Relaxed point defects in PbGeS2 (P21/c)

Each is one defect in a periodic cell, named by the atoms that it adds and removes. Nearby atoms may have rearranged, and its site needn't be the most stable one. Unless it was free, the lattice is the bulk crystal's, which may come from another functional.

One S vacancy (Ge16Pb16S31), relaxed in r2SCAN:
63
Lattice="11.8525 0 -0.0932 -29.6312 11.4067 0.2329 -17.5233 0 11.8846" pbc="T T T"
Ge -13.107 7.282 0.597
Ge -19.046 7.243 0.677
S -15.491 7.381 0.715
S -9.581 7.405 0.666
Pb -21.853 10.116 0.932
Pb -15.949 10.104 0.882
S -24.607 9.587 1.236
S -18.687 9.583 1.192
S -4.97 3.88 1.939
S -10.839 3.865 1.989
Pb -13.664 4.367 2.277
S -2.22 1.66 2.353
Pb -7.855 4.107 2.385
Ge -4.61 1.59 2.482
Ge 1.731 1.696 2.492
Ge -24.878 9.794 3.627
Ge -18.961 9.825 3.569
S -27.266 9.724 3.74
S -21.346 9.723 3.69
Pb -21.746 6.994 3.846
Pb -15.879 6.998 3.831
S -18.616 7.526 4.131
S -24.532 7.496 4.159
Pb -7.769 1.448 4.89
S -10.802 1.834 4.856
S -4.929 1.823 4.855
Pb -1.717 1.269 5.062
S -14.007 3.989 5.412
S -8.12 4.111 5.379
Ge -16.394 4.112 5.515
Ge -10.513 4.163 5.487
Ge -24.825 7.273 6.546
Ge -18.901 7.302 6.524
S -21.284 7.401 6.633
S -27.208 7.392 6.674
Pb -27.624 10.121 6.838
Pb -33.59 10.108 6.892
S -24.48 9.575 7.092
S -30.398 9.609 7.16
S -16.681 3.884 7.903
S -10.766 3.885 7.852
S -8.008 1.688 8.24
Pb -13.512 4.407 8.162
S -13.949 1.671 8.34
Pb -19.424 4.399 8.252
Ge -10.385 1.575 8.376
Ge -16.358 1.574 8.453
Ge -30.699 9.8 9.536
Ge -36.61 9.785 9.579
S -38.995 9.717 9.698
S -33.081 9.708 9.659
Pb -27.591 7.008 9.793
Pb -21.68 6.989 9.751
S -30.342 7.503 10.09
S -24.424 7.483 10.052
S -16.636 1.803 10.829
S -10.701 1.79 10.758
Pb -13.433 1.235 10.982
Pb -19.378 1.261 11.077
S -19.82 3.98 11.323
S -25.711 3.926 11.416
Ge -22.214 4.101 11.447
Ge -16.219 4.099 11.386
